Relaxed structures: P-4m2 Ga2AsP(001) [zincblende (100)] on P-43m Cu3TaS4(100)

4 cells of Ga2AsP(001) on 2 of Cu3TaS4(100), with [100] along [011]; the film is strained by −1.5% and −1.5% in the plane and +1.5% along its normal. The learned potential PET-MAD placed the film on the substrate, for up to three pairs of terminations. DFT then relaxed up to 6 Å on each side of the interface, with the rest of the substrate held and the rest of the film rigid, and the same atoms of each slab alone.

The interface (16 As, 24 Cu, 32 Ga, 16 P, 32 S and 8 Ta atoms), relaxed in r2SCAN+rVV10:
128
Lattice="5.4481 5.4481 0 -5.4481 5.4481 0 0 0 56" pbc="T T F"
Cu 2.723 2.725 6.666
S 1.382 1.383 7.829
S -1.34 4.108 7.824
S 1.344 6.791 7.82
S -1.38 9.514 7.827
Ta -2.722 2.724 9.008
Ta 2.726 2.725 9.199
Cu 0.003 2.796 9.159
Cu 2.644 5.447 9.159
Cu -2.652 5.451 9.157
Cu 0 8.092 9.159
S 4.034 6.858 10.402
S 1.412 9.481 10.403
S 1.392 4.053 10.518
S -1.396 6.84 10.519
Cu 2.724 8.171 11.81
Cu 2.723 2.724 11.889
S 1.391 1.391 13.237
S -1.391 4.057 13.237
S 4.057 4.057 13.237
S 1.391 6.839 13.237
Ta -2.724 2.724 14.57
Cu 0 2.724 14.57
Ta 2.724 2.724 14.57
Cu -2.724 5.448 14.57
Cu 2.724 5.448 14.57
Cu 0 8.172 14.57
S -1.391 1.391 15.903
S -4.057 4.057 15.903
S 1.391 4.057 15.903
S -1.391 6.839 15.903
Cu -2.724 2.724 17.294
Cu 2.724 2.724 17.294
S 1.391 1.391 18.685
S -1.391 4.057 18.685
S 4.057 4.057 18.685
S 1.391 6.839 18.685
Ta -2.724 2.724 20.018
Cu 0 2.724 20.018
Ta 2.724 2.724 20.018
Cu -2.724 5.448 20.018
Cu 2.724 5.448 20.018
Cu 0 8.172 20.018
S -1.391 1.391 21.351
S -4.057 4.057 21.351
S 1.391 4.057 21.351
S -1.391 6.839 21.351
Cu 2.722 8.17 22.696
Cu 2.722 2.722 22.788
S -1.394 4.054 24.036
S 1.389 6.838 24.034
S 1.427 1.427 24.182
S 4.016 4.017 24.183
Cu -0.008 2.772 25.385
Cu -2.676 5.441 25.385
Cu 2.668 5.451 25.385
Cu 0.002 8.119 25.385
Ta 2.721 8.17 25.376
Ta 2.721 2.722 25.61
S 1.267 4.175 26.677
S -1.274 6.717 26.677
S 4.054 6.835 26.69
S 1.386 9.504 26.689
Cu 2.719 8.169 28.137
Ga -0.005 5.444 28.504
Ga 5.442 5.444 28.957
P 1.546 1.548 29.297
P 3.891 3.893 29.297
P -1.453 3.998 29.44
P 1.442 6.892 29.44
Ga 0.045 2.706 30.767
Ga 2.732 5.394 30.767
Ga -2.744 5.495 30.767
Ga -0.057 8.183 30.767
As 4.084 6.802 32.216
As 1.351 9.535 32.215
As 1.361 4.078 32.254
As -1.373 6.811 32.254
Ga 2.718 2.721 33.707
Ga -0.006 5.445 33.698
Ga 5.442 5.445 33.688
Ga 2.718 8.169 33.678
P 1.356 1.359 35.056
P -1.368 4.083 35.056
P 4.08 4.083 35.056
P 1.356 6.807 35.056
Ga -0.006 2.721 36.418
Ga -2.73 5.445 36.418
Ga 2.718 5.445 36.418
Ga -0.006 8.169 36.418
As 1.356 4.083 37.879
As -1.368 6.807 37.879
As 4.08 6.807 37.879
As 1.356 9.531 37.879
Ga 2.718 2.721 39.339
Ga -0.006 5.445 39.339
Ga 5.442 5.445 39.339
Ga 2.718 8.169 39.339
P 1.356 1.359 40.701
P -1.368 4.083 40.701
P 4.08 4.083 40.701
P 1.356 6.807 40.701
Ga -0.006 2.721 42.063
Ga -2.73 5.445 42.063
Ga 2.718 5.445 42.063
Ga -0.006 8.169 42.063
As 1.356 4.083 43.523
As -1.368 6.807 43.523
As 4.08 6.807 43.523
As 1.356 9.531 43.523
Ga 2.718 2.721 44.984
Ga -0.006 5.445 44.984
Ga 5.442 5.445 44.984
Ga 2.718 8.169 44.984
P 1.361 1.366 46.337
P -1.377 4.076 46.335
P 4.071 4.076 46.335
P 1.361 6.814 46.337
Ga -0.007 2.724 47.726
Ga -2.732 5.446 47.726
Ga 2.716 5.446 47.726
Ga -0.007 8.172 47.726
As 1.105 4.332 49.274
As -1.13 6.57 49.27
As 4.318 6.57 49.27
As 1.106 9.78 49.274
Ga 2.712 2.726 49.397
Ga 2.712 8.174 49.397

The strained slab of P-4m2 Ga2AsP(001) [zincblende (100)] alone (16 As, 32 Ga and 16 P atoms), relaxed in r2SCAN+rVV10:
64
Lattice="5.4481 5.4481 0 -5.4481 5.4481 0 0 0 33.6" pbc="T T F"
Ga -0.011 5.442 6.629
Ga 5.438 5.442 6.631
P 1.537 1.541 6.811
P -1.558 3.894 6.809
P 3.89 3.894 6.811
P 1.537 6.99 6.809
Ga -0.011 2.718 8.26
Ga -2.734 5.442 8.261
Ga 2.713 5.442 8.26
Ga -0.01 8.165 8.26
As 1.351 4.08 9.74
As -1.372 6.804 9.74
As 4.076 6.803 9.74
As 1.351 9.528 9.74
Ga 2.713 2.717 11.197
Ga -0.011 5.441 11.197
Ga 5.437 5.441 11.198
Ga 2.713 8.165 11.197
P 1.351 1.355 12.558
P -1.373 4.079 12.558
P 4.075 4.079 12.558
P 1.351 6.803 12.558
Ga -0.011 2.717 13.92
Ga -2.735 5.441 13.92
Ga 2.713 5.441 13.92
Ga -0.011 8.165 13.92
As 1.351 4.079 15.381
As -1.373 6.803 15.381
As 4.075 6.803 15.381
As 1.351 9.527 15.381
Ga 2.713 2.717 16.841
Ga -0.011 5.441 16.841
Ga 5.437 5.441 16.841
Ga 2.713 8.165 16.841
P 1.351 1.355 18.203
P -1.373 4.079 18.203
P 4.075 4.079 18.203
P 1.351 6.803 18.203
Ga -0.011 2.717 19.565
Ga -2.735 5.441 19.565
Ga 2.713 5.441 19.565
Ga -0.011 8.165 19.565
As 1.351 4.079 21.026
As -1.373 6.803 21.026
As 4.075 6.803 21.026
As 1.351 9.527 21.026
Ga 2.713 2.717 22.486
Ga -0.011 5.441 22.486
Ga 5.437 5.441 22.486
Ga 2.713 8.165 22.486
P 1.356 1.361 23.839
P -1.382 4.072 23.837
P 4.066 4.072 23.837
P 1.356 6.81 23.839
Ga -0.012 2.72 25.229
Ga -2.736 5.441 25.228
Ga 2.712 5.441 25.228
Ga -0.012 8.168 25.229
As 1.101 4.327 26.777
As -1.134 6.565 26.772
As 4.314 6.565 26.772
As 1.101 9.775 26.777
Ga 2.707 2.722 26.899
Ga 2.707 8.17 26.899

The interface (16 As, 24 Cu, 32 Ga, 16 P, 32 S and 8 Ta atoms), relaxed in r2SCAN+rVV10:
128
Lattice="5.4481 5.4481 0 -5.4481 5.4481 0 0 0 56" pbc="T T F"
Cu 2.723 2.725 6.609
S 1.382 1.383 7.772
S -1.34 4.108 7.767
S 1.344 6.791 7.763
S -1.38 9.514 7.77
Ta -2.722 2.724 8.951
Ta 2.726 2.725 9.142
Cu 0.003 2.796 9.102
Cu 2.644 5.447 9.102
Cu -2.652 5.451 9.1
Cu 0 8.092 9.102
S 4.034 6.858 10.345
S 1.412 9.481 10.346
S 1.392 4.053 10.461
S -1.396 6.84 10.462
Cu 2.723 2.724 11.832
Cu 2.724 8.171 11.753
S 1.391 1.391 13.18
S -1.391 4.057 13.18
S 4.057 4.057 13.18
S 1.391 6.839 13.18
Ta -2.724 2.724 14.513
Cu 0 2.724 14.513
Ta 2.724 2.724 14.513
Cu -2.724 5.448 14.513
Cu 2.724 5.448 14.513
Cu 0 8.172 14.513
S -1.391 1.391 15.846
S -4.057 4.057 15.846
S 1.391 4.057 15.846
S -1.391 6.839 15.846
Cu -2.724 2.724 17.237
Cu 2.724 2.724 17.237
S 1.391 1.391 18.628
S -1.391 4.057 18.628
S 4.057 4.057 18.628
S 1.391 6.839 18.628
Ta -2.724 2.724 19.961
Cu 0 2.724 19.961
Ta 2.724 2.724 19.961
Cu -2.724 5.448 19.961
Cu 2.724 5.448 19.961
Cu 0 8.172 19.961
S -1.391 1.391 21.294
S -4.057 4.057 21.294
S 1.391 4.057 21.294
S -1.391 6.839 21.294
Cu -2.724 2.724 22.637
Cu 2.724 2.723 22.731
S -1.385 4.058 23.979
S 1.389 6.833 23.979
S -4.018 6.873 24.127
S -1.426 9.465 24.127
Cu 0 2.776 25.336
Cu -2.666 5.443 25.336
Cu 2.67 5.447 25.336
Cu 0.004 8.113 25.336
Ta 2.726 8.169 25.311
Ta -2.722 8.169 25.549
S 1.282 4.165 26.644
S -1.277 6.724 26.644
S 4.06 6.835 26.634
S 1.392 9.502 26.635
Cu 2.726 8.167 28.001
Ga 0.003 5.442 28.528
Ga 0.004 10.889 29.032
As -3.816 7.071 29.355
As -1.625 9.261 29.355
As -1.483 3.956 29.525
As 1.489 6.928 29.524
Ga 0.064 2.697 30.943
Ga 2.748 5.38 30.943
Ga -2.742 5.503 30.943
Ga -0.058 8.187 30.943
P 1.366 4.078 32.333
P -1.36 6.805 32.334
P 4.102 6.791 32.289
P 1.352 9.54 32.289
Ga 2.727 8.166 33.647
Ga 0.003 5.441 33.679
Ga -2.721 8.166 33.683
Ga 0.003 10.89 33.672
As -1.359 4.08 35.131
As -4.083 6.804 35.131
As 1.365 6.804 35.131
As -1.359 9.528 35.131
Ga 0.003 2.717 36.592
Ga -2.721 5.442 36.592
Ga 2.727 5.441 36.592
Ga 0.003 8.166 36.592
P 1.365 4.08 37.953
P -1.359 6.804 37.953
P 4.089 6.804 37.953
P 1.365 9.528 37.953
Ga 0.003 5.441 39.315
Ga -2.721 8.166 39.315
Ga 2.727 8.166 39.315
Ga 0.003 10.89 39.315
As -1.359 4.08 40.776
As -4.083 6.804 40.776
As 1.365 6.804 40.776
As -1.359 9.528 40.776
Ga 0.003 2.717 42.237
Ga -2.721 5.442 42.237
Ga 2.727 5.441 42.237
Ga 0.003 8.166 42.237
P 1.365 4.08 43.598
P -1.359 6.804 43.598
P 4.089 6.804 43.598
P 1.365 9.528 43.598
Ga 0.003 5.441 44.96
Ga -2.721 8.166 44.96
Ga 2.727 8.166 44.96
Ga 0.003 10.89 44.96
As -1.362 4.08 46.407
As -4.085 6.807 46.407
As 1.363 6.807 46.407
As -1.362 9.529 46.407
Ga -0.001 2.72 47.89
Ga -2.722 5.446 47.888
Ga 2.726 5.446 47.888
Ga -0.001 8.168 47.89
P 1.184 4.262 49.332
P -1.185 6.63 49.334
P 4.263 6.63 49.334
P 1.184 9.71 49.332
Ga 2.721 2.72 49.455
Ga 2.721 8.168 49.455

The strained slab of P-4m2 Ga2AsP(001) [zincblende (100)] alone (16 As, 32 Ga and 16 P atoms), relaxed in r2SCAN+rVV10:
64
Lattice="5.4481 5.4481 0 -5.4481 5.4481 0 0 0 33.6" pbc="T T F"
Ga 0.002 5.44 6.648
Ga 0.003 10.887 6.647
As -1.617 3.819 6.815
As -3.825 7.059 6.814
As 1.623 7.059 6.815
As -1.617 9.267 6.814
Ga 0.003 2.714 8.375
Ga -2.722 5.439 8.375
Ga 2.726 5.438 8.375
Ga 0.002 8.163 8.375
P 1.356 4.085 9.755
P -1.351 6.791 9.755
P 4.097 6.791 9.755
P 1.356 9.533 9.755
Ga 0.002 5.438 11.122
Ga -2.722 8.162 11.106
Ga 2.726 8.162 11.106
Ga 0.002 10.886 11.122
As -1.359 4.075 12.572
As -4.083 6.799 12.572
As 1.365 6.799 12.572
As -1.359 9.523 12.572
Ga 0.003 2.713 14.033
Ga -2.721 5.437 14.033
Ga 2.727 5.437 14.033
Ga 0.003 8.161 14.033
P 1.365 4.075 15.395
P -1.359 6.799 15.395
P 4.089 6.799 15.395
P 1.365 9.523 15.395
Ga 0.003 5.437 16.756
Ga -2.721 8.161 16.756
Ga 2.727 8.161 16.756
Ga 0.003 10.885 16.756
As -1.359 4.075 18.217
As -4.083 6.799 18.217
As 1.365 6.799 18.217
As -1.359 9.523 18.217
Ga 0.003 2.713 19.678
Ga -2.721 5.437 19.678
Ga 2.727 5.437 19.678
Ga 0.003 8.161 19.678
P 1.365 4.075 21.04
P -1.359 6.799 21.04
P 4.089 6.799 21.04
P 1.365 9.523 21.04
Ga 0.003 5.437 22.401
Ga -2.721 8.161 22.401
Ga 2.727 8.161 22.401
Ga 0.003 10.885 22.401
As -1.362 4.076 23.848
As -4.085 6.803 23.848
As 1.362 6.803 23.848
As -1.362 9.524 23.848
Ga -0.001 2.716 25.331
Ga -2.722 5.442 25.329
Ga 2.726 5.441 25.329
Ga -0.001 8.164 25.331
P 1.184 4.258 26.773
P -1.186 6.626 26.775
P 4.263 6.626 26.775
P 1.184 9.706 26.773
Ga -2.727 8.164 26.896
Ga 2.721 8.164 26.896
